Relaxed crystal structures

Ga2BiSb2 (Cmc21), relaxed in r2SCAN:
{"group": "Cmc2_1", "cell": {"a": 4.35, "b": 47.329, "c": 6.094}, "sites": [["Bi", "4a", 0, 0.0345, 0.955], ["Bi", "4a", 0, 0.5354, 0.2999], ["Ga", "4a", 0, 0.5882, 0.4871], ["Sb", "4a", 0, 0.0905, 0.7424], ["Ga", "4a", 0, 0.1357, 0.0003], ["Sb", "4a", 0, 0.6351, 0.2481], ["Ga", "4a", 0, 0.681, 0.498], ["Sb", "4a", 0, 0.1813, 0.7474], ["Ga", "4a", 0, 0.2272, -0.0021], ["Sb", "4a", 0, 0.7269, 0.2477]]}

Ga2BiSb2 (Cmc21), relaxed in BEEF-vdW:
{"group": "Cmc2_1", "cell": {"a": 4.451, "b": 48.129, "c": 6.234}, "sites": [["Bi", "4a", 0, 0.0337, 0.957], ["Bi", "4a", 0, 0.5342, 0.2999], ["Ga", "4a", 0, 0.5873, 0.4901], ["Sb", "4a", 0, 0.0897, 0.7453], ["Ga", "4a", 0, 0.1351, 0.0042], ["Sb", "4a", 0, 0.6345, 0.2518], ["Ga", "4a", 0, 0.6806, 0.5025], ["Sb", "4a", 0, 0.1809, 0.7516], ["Ga", "4a", 0, 0.2271, 0.0025], ["Sb", "4a", 0, 0.7268, 0.2523]]}

Ga2BiSb2 (R3m), relaxed in r2SCAN:
{"group": "R3m", "cell": {"a": 4.363, "c": 112.646}, "sites": [["Ga", "3a", 0, 0, 0], ["Ga", "3a", 0, 0, 0.3647], ["Ga", "3a", 0, 0, 0.7295], ["Ga", "3a", 0, 0, 0.0942], ["Ga", "3a", 0, 0, 0.4589], ["Ga", "3a", 0, 0, 0.8236], ["Ga", "3a", 0, 0, 0.1883], ["Ga", "3a", 0, 0, 0.553], ["Sb", "3a", 0, 0, 0.341], ["Sb", "3a", 0, 0, 0.7058], ["Sb", "3a", 0, 0, 0.0705], ["Sb", "3a", 0, 0, 0.4352], ["Sb", "3a", 0, 0, 0.7999], ["Sb", "3a", 0, 0, 0.1646], ["Sb", "3a", 0, 0, 0.5293], ["Sb", "3a", 0, 0, 0.894], ["Bi", "3a", 0, 0, 0.9222], ["Bi", "3a", 0, 0, 0.2711], ["Bi", "3a", 0, 0, 0.6263], ["Bi", "3a", 0, 0, 0.9749]]}

Ga2BiSb2 (P3m1), no spin, relaxed in r2SCAN:
{"group": "P3m1", "cell": {"a": 4.369, "c": 36.73}, "sites": [["Ga", "1a", 0, 0, 0], ["Ga", "1b", "1/3", "2/3", 0.0961], ["Ga", "1c", "2/3", "1/3", 0.1924], ["Ga", "1a", 0, 0, 0.2886], ["Ga", "1b", "1/3", "2/3", 0.3848], ["Ga", "1c", "2/3", "1/3", 0.481], ["Ga", "1a", 0, 0, 0.5772], ["Ga", "1b", "1/3", "2/3", 0.6734], ["Sb", "1b", "1/3", "2/3", 0.0233], ["Sb", "1c", "2/3", "1/3", 0.1198], ["Sb", "1a", 0, 0, 0.216], ["Sb", "1b", "1/3", "2/3", 0.3122], ["Sb", "1c", "2/3", "1/3", 0.4084], ["Sb", "1a", 0, 0, 0.5046], ["Sb", "1b", "1/3", "2/3", 0.6008], ["Sb", "1c", "2/3", "1/3", 0.6995], ["Bi", "1a", 0, 0, 0.7646], ["Bi", "1b", "1/3", "2/3", 0.8119], ["Bi", "1c", "2/3", "1/3", 0.8779], ["Bi", "1a", 0, 0, 0.9237]]}

Al2BiSb2 (P3m1), relaxed in r2SCAN:
{"group": "P3m1", "cell": {"a": 4.385, "c": 92.961}, "sites": [["Al", "1a", 0, 0, 0], ["Al", "1b", "1/3", "2/3", 0.0382], ["Al", "1c", "2/3", "1/3", 0.0765], ["Al", "1a", 0, 0, 0.1149], ["Al", "1b", "1/3", "2/3", 0.1532], ["Al", "1c", "2/3", "1/3", 0.1914], ["Al", "1a", 0, 0, 0.2297], ["Al", "1b", "1/3", "2/3", 0.268], ["Al", "1c", "2/3", "1/3", 0.3063], ["Al", "1a", 0, 0, 0.3446], ["Al", "1b", "1/3", "2/3", 0.3829], ["Al", "1c", "2/3", "1/3", 0.4212], ["Al", "1a", 0, 0, 0.4595], ["Al", "1b", "1/3", "2/3", 0.4978], ["Al", "1c", "2/3", "1/3", 0.5361], ["Al", "1a", 0, 0, 0.5744], ["Al", "1b", "1/3", "2/3", 0.6127], ["Al", "1c", "2/3", "1/3", 0.651], ["Al", "1a", 0, 0, 0.6893], ["Al", "1b", "1/3", "2/3", 0.7277], ["Sb", "1b", "1/3", "2/3", 0.0093], ["Sb", "1c", "2/3", "1/3", 0.0477], ["Sb", "1a", 0, 0, 0.086], ["Sb", "1b", "1/3", "2/3", 0.1243], ["Sb", "1c", "2/3", "1/3", 0.1626], ["Sb", "1a", 0, 0, 0.2009], ["Sb", "1b", "1/3", "2/3", 0.2392], ["Sb", "1c", "2/3", "1/3", 0.2775], ["Sb", "1a", 0, 0, 0.3158], ["Sb", "1b", "1/3", "2/3", 0.3541], ["Sb", "1c", "2/3", "1/3", 0.3924], ["Sb", "1a", 0, 0, 0.4307], ["Sb", "1b", "1/3", "2/3", 0.469], ["Sb", "1c", "2/3", "1/3", 0.5073], ["Sb", "1a", 0, 0, 0.5456], ["Sb", "1b", "1/3", "2/3", 0.5839], ["Sb", "1c", "2/3", "1/3", 0.6222], ["Sb", "1a", 0, 0, 0.6605], ["Sb", "1b", "1/3", "2/3", 0.6988], ["Sb", "1c", "2/3", "1/3", 0.7376], ["Bi", "1a", 0, 0, 0.7645], ["Bi", "1b", "1/3", "2/3", 0.7829], ["Bi", "1c", "2/3", "1/3", 0.8111], ["Bi", "1a", 0, 0, 0.8293], ["Bi", "1b", "1/3", "2/3", 0.8581], ["Bi", "1c", "2/3", "1/3", 0.8762], ["Bi", "1a", 0, 0, 0.9048], ["Bi", "1b", "1/3", "2/3", 0.923], ["Bi", "1c", "2/3", "1/3", 0.9514], ["Bi", "1a", 0, 0, 0.9694]]}

Al2BiSb2 (P3m1), relaxed in r2SCAN:
{"group": "P3m1", "cell": {"a": 4.373, "c": 112.275}, "sites": [["Al", "1a", 0, 0, 0], ["Al", "1b", "1/3", "2/3", 0.0319], ["Al", "1a", 0, 0, 0.0638], ["Al", "1b", "1/3", "2/3", 0.0957], ["Al", "1a", 0, 0, 0.1276], ["Al", "1b", "1/3", "2/3", 0.1595], ["Al", "1a", 0, 0, 0.1915], ["Al", "1b", "1/3", "2/3", 0.2234], ["Al", "1a", 0, 0, 0.2553], ["Al", "1b", "1/3", "2/3", 0.2872], ["Al", "1a", 0, 0, 0.3191], ["Al", "1b", "1/3", "2/3", 0.351], ["Al", "1a", 0, 0, 0.3829], ["Al", "1b", "1/3", "2/3", 0.4148], ["Al", "1a", 0, 0, 0.4468], ["Al", "1b", "1/3", "2/3", 0.4787], ["Al", "1a", 0, 0, 0.5106], ["Al", "1b", "1/3", "2/3", 0.5425], ["Al", "1a", 0, 0, 0.5744], ["Al", "1b", "1/3", "2/3", 0.6063], ["Al", "1a", 0, 0, 0.6382], ["Al", "1b", "1/3", "2/3", 0.6701], ["Al", "1a", 0, 0, 0.7021], ["Al", "1b", "1/3", "2/3", 0.734], ["Sb", "1b", "1/3", "2/3", 0.0078], ["Sb", "1a", 0, 0, 0.0398], ["Sb", "1b", "1/3", "2/3", 0.0718], ["Sb", "1a", 0, 0, 0.1037], ["Sb", "1b", "1/3", "2/3", 0.1356], ["Sb", "1a", 0, 0, 0.1675], ["Sb", "1b", "1/3", "2/3", 0.1994], ["Sb", "1a", 0, 0, 0.2313], ["Sb", "1b", "1/3", "2/3", 0.2633], ["Sb", "1a", 0, 0, 0.2952], ["Sb", "1b", "1/3", "2/3", 0.3271], ["Sb", "1a", 0, 0, 0.359], ["Sb", "1b", "1/3", "2/3", 0.3909], ["Sb", "1a", 0, 0, 0.4228], ["Sb", "1b", "1/3", "2/3", 0.4547], ["Sb", "1a", 0, 0, 0.4866], ["Sb", "1b", "1/3", "2/3", 0.5186], ["Sb", "1a", 0, 0, 0.5505], ["Sb", "1b", "1/3", "2/3", 0.5824], ["Sb", "1a", 0, 0, 0.6143], ["Sb", "1b", "1/3", "2/3", 0.6462], ["Sb", "1a", 0, 0, 0.6781], ["Sb", "1b", "1/3", "2/3", 0.71], ["Sb", "1a", 0, 0, 0.7424], ["Bi", "1c", "2/3", "1/3", 0.7646], ["Bi", "1b", "1/3", "2/3", 0.7799], ["Bi", "1a", 0, 0, 0.8034], ["Bi", "1c", "2/3", "1/3", 0.8184], ["Bi", "1b", "1/3", "2/3", 0.8426], ["Bi", "1a", 0, 0, 0.8576], ["Bi", "1c", "2/3", "1/3", 0.8818], ["Bi", "1b", "1/3", "2/3", 0.8968], ["Bi", "1a", 0, 0, 0.9208], ["Bi", "1c", "2/3", "1/3", 0.9359], ["Bi", "1b", "1/3", "2/3", 0.9597], ["Bi", "1a", 0, 0, 0.9746]]}

Ga2BiSb2 (P3m1), relaxed in r2SCAN:
{"group": "P3m1", "cell": {"a": 4.342, "c": 112.245}, "sites": [["Ga", "1a", 0, 0, 0], ["Ga", "1b", "1/3", "2/3", 0.0318], ["Ga", "1a", 0, 0, 0.0635], ["Ga", "1b", "1/3", "2/3", 0.0952], ["Ga", "1a", 0, 0, 0.1269], ["Ga", "1b", "1/3", "2/3", 0.1586], ["Ga", "1a", 0, 0, 0.1903], ["Ga", "1b", "1/3", "2/3", 0.2221], ["Ga", "1a", 0, 0, 0.2538], ["Ga", "1b", "1/3", "2/3", 0.2855], ["Ga", "1a", 0, 0, 0.3172], ["Ga", "1b", "1/3", "2/3", 0.3489], ["Ga", "1a", 0, 0, 0.3806], ["Ga", "1b", "1/3", "2/3", 0.4123], ["Ga", "1a", 0, 0, 0.444], ["Ga", "1b", "1/3", "2/3", 0.4758], ["Ga", "1a", 0, 0, 0.5075], ["Ga", "1b", "1/3", "2/3", 0.5392], ["Ga", "1a", 0, 0, 0.5709], ["Ga", "1b", "1/3", "2/3", 0.6026], ["Ga", "1a", 0, 0, 0.6344], ["Ga", "1b", "1/3", "2/3", 0.6661], ["Ga", "1a", 0, 0, 0.6979], ["Ga", "1b", "1/3", "2/3", 0.7297], ["Sb", "1b", "1/3", "2/3", 0.0078], ["Sb", "1a", 0, 0, 0.0397], ["Sb", "1b", "1/3", "2/3", 0.0714], ["Sb", "1a", 0, 0, 0.1031], ["Sb", "1b", "1/3", "2/3", 0.1348], ["Sb", "1a", 0, 0, 0.1666], ["Sb", "1b", "1/3", "2/3", 0.1983], ["Sb", "1a", 0, 0, 0.23], ["Sb", "1b", "1/3", "2/3", 0.2617], ["Sb", "1a", 0, 0, 0.2934], ["Sb", "1b", "1/3", "2/3", 0.3251], ["Sb", "1a", 0, 0, 0.3568], ["Sb", "1b", "1/3", "2/3", 0.3886], ["Sb", "1a", 0, 0, 0.4203], ["Sb", "1b", "1/3", "2/3", 0.452], ["Sb", "1a", 0, 0, 0.4837], ["Sb", "1b", "1/3", "2/3", 0.5154], ["Sb", "1a", 0, 0, 0.5471], ["Sb", "1b", "1/3", "2/3", 0.5788], ["Sb", "1a", 0, 0, 0.6106], ["Sb", "1b", "1/3", "2/3", 0.6423], ["Sb", "1a", 0, 0, 0.6741], ["Sb", "1b", "1/3", "2/3", 0.7059], ["Sb", "1a", 0, 0, 0.7383], ["Bi", "1c", "2/3", "1/3", 0.7604], ["Bi", "1b", "1/3", "2/3", 0.7758], ["Bi", "1a", 0, 0, 0.7998], ["Bi", "1c", "2/3", "1/3", 0.815], ["Bi", "1b", "1/3", "2/3", 0.8397], ["Bi", "1a", 0, 0, 0.8548], ["Bi", "1c", "2/3", "1/3", 0.8797], ["Bi", "1b", "1/3", "2/3", 0.8948], ["Bi", "1a", 0, 0, 0.9195], ["Bi", "1c", "2/3", "1/3", 0.9347], ["Bi", "1b", "1/3", "2/3", 0.9593], ["Bi", "1a", 0, 0, 0.9745]]}

Al2BiSb2 (P3m1), relaxed in r2SCAN:
{"group": "P3m1", "cell": {"a": 4.386, "c": 148.852}, "sites": [["Al", "1a", 0, 0, 0], ["Al", "1b", "1/3", "2/3", 0.0239], ["Al", "1c", "2/3", "1/3", 0.0478], ["Al", "1a", 0, 0, 0.0717], ["Al", "1b", "1/3", "2/3", 0.0956], ["Al", "1c", "2/3", "1/3", 0.1195], ["Al", "1a", 0, 0, 0.1435], ["Al", "1b", "1/3", "2/3", 0.1674], ["Al", "1c", "2/3", "1/3", 0.1913], ["Al", "1a", 0, 0, 0.2152], ["Al", "1b", "1/3", "2/3", 0.2391], ["Al", "1c", "2/3", "1/3", 0.263], ["Al", "1a", 0, 0, 0.2869], ["Al", "1b", "1/3", "2/3", 0.3109], ["Al", "1c", "2/3", "1/3", 0.3348], ["Al", "1a", 0, 0, 0.3587], ["Al", "1b", "1/3", "2/3", 0.3826], ["Al", "1c", "2/3", "1/3", 0.4065], ["Al", "1a", 0, 0, 0.4304], ["Al", "1b", "1/3", "2/3", 0.4543], ["Al", "1c", "2/3", "1/3", 0.4783], ["Al", "1a", 0, 0, 0.5022], ["Al", "1b", "1/3", "2/3", 0.5261], ["Al", "1c", "2/3", "1/3", 0.55], ["Al", "1a", 0, 0, 0.5739], ["Al", "1b", "1/3", "2/3", 0.5978], ["Al", "1c", "2/3", "1/3", 0.6217], ["Al", "1a", 0, 0, 0.6457], ["Al", "1b", "1/3", "2/3", 0.6696], ["Al", "1c", "2/3", "1/3", 0.6935], ["Al", "1a", 0, 0, 0.7174], ["Al", "1b", "1/3", "2/3", 0.7413], ["Sb", "1b", "1/3", "2/3", 0.0058], ["Sb", "1c", "2/3", "1/3", 0.0298], ["Sb", "1a", 0, 0, 0.0537], ["Sb", "1b", "1/3", "2/3", 0.0776], ["Sb", "1c", "2/3", "1/3", 0.1016], ["Sb", "1a", 0, 0, 0.1255], ["Sb", "1b", "1/3", "2/3", 0.1494], ["Sb", "1c", "2/3", "1/3", 0.1733], ["Sb", "1a", 0, 0, 0.1972], ["Sb", "1b", "1/3", "2/3", 0.2211], ["Sb", "1c", "2/3", "1/3", 0.245], ["Sb", "1a", 0, 0, 0.269], ["Sb", "1b", "1/3", "2/3", 0.2929], ["Sb", "1c", "2/3", "1/3", 0.3168], ["Sb", "1a", 0, 0, 0.3407], ["Sb", "1b", "1/3", "2/3", 0.3646], ["Sb", "1c", "2/3", "1/3", 0.3885], ["Sb", "1a", 0, 0, 0.4124], ["Sb", "1b", "1/3", "2/3", 0.4364], ["Sb", "1c", "2/3", "1/3", 0.4603], ["Sb", "1a", 0, 0, 0.4842], ["Sb", "1b", "1/3", "2/3", 0.5081], ["Sb", "1c", "2/3", "1/3", 0.532], ["Sb", "1a", 0, 0, 0.5559], ["Sb", "1b", "1/3", "2/3", 0.5798], ["Sb", "1c", "2/3", "1/3", 0.6038], ["Sb", "1a", 0, 0, 0.6277], ["Sb", "1b", "1/3", "2/3", 0.6516], ["Sb", "1c", "2/3", "1/3", 0.6755], ["Sb", "1a", 0, 0, 0.6994], ["Sb", "1b", "1/3", "2/3", 0.7233], ["Sb", "1c", "2/3", "1/3", 0.7475], ["Bi", "1a", 0, 0, 0.7644], ["Bi", "1b", "1/3", "2/3", 0.7758], ["Bi", "1c", "2/3", "1/3", 0.7935], ["Bi", "1a", 0, 0, 0.8048], ["Bi", "1b", "1/3", "2/3", 0.823], ["Bi", "1c", "2/3", "1/3", 0.8343], ["Bi", "1a", 0, 0, 0.8525], ["Bi", "1b", "1/3", "2/3", 0.8637], ["Bi", "1c", "2/3", "1/3", 0.8819], ["Bi", "1a", 0, 0, 0.8932], ["Bi", "1b", "1/3", "2/3", 0.9113], ["Bi", "1c", "2/3", "1/3", 0.9226], ["Bi", "1a", 0, 0, 0.9405], ["Bi", "1b", "1/3", "2/3", 0.9519], ["Bi", "1c", "2/3", "1/3", 0.9696], ["Bi", "1a", 0, 0, 0.9809]]}

Al2BiSb2 (Pmn21), relaxed in r2SCAN:
{"group": "Pmn2_1", "cell": {"a": 4.37, "b": 69.331, "c": 6.217}, "sites": [["Bi", "2a", 0, 0.029, -0.1695], ["Bi", "2a", 0, 0.0148, 0.3342], ["Bi", "2a", 0, 0.9402, 0.3323], ["Bi", "2a", 0, 0.9544, -0.1708], ["Bi", "2a", 0, 0.1015, 1.05], ["Bi", "2a", 0, 0.8981, 0.8878], ["Al", "2a", 0, 0.8619, 0.0765], ["Al", "2a", 0, 0.1703, 0.0866], ["Al", "2a", 0, 0.7986, 0.0846], ["Al", "2a", 0, 0.233, 0.0843], ["Al", "2a", 0, 0.7357, 0.0842], ["Al", "2a", 0, 0.2958, 0.0842], ["Al", "2a", 0, 0.6728, 0.0842], ["Al", "2a", 0, 0.3586, 0.0842], ["Al", "2a", 0, 0.61, 0.0842], ["Al", "2a", 0, 0.4215, 0.0842], ["Al", "2a", 0, 0.5471, 0.0842], ["Al", "2a", 0, 0.4843, 0.0842], ["Sb", "2a", 0, 0.1395, 0.829], ["Sb", "2a", 0, 0.83, 0.8341], ["Sb", "2a", 0, 0.2016, 0.8336], ["Sb", "2a", 0, 0.7671, 0.8339], ["Sb", "2a", 0, 0.2644, 0.8338], ["Sb", "2a", 0, 0.7043, 0.8338], ["Sb", "2a", 0, 0.3272, 0.8338], ["Sb", "2a", 0, 0.6414, 0.8338], ["Sb", "2a", 0, 0.39, 0.8338], ["Sb", "2a", 0, 0.5786, 0.8338], ["Sb", "2a", 0, 0.4529, 0.8337], ["Sb", "2a", 0, 0.5157, 0.8337]]}
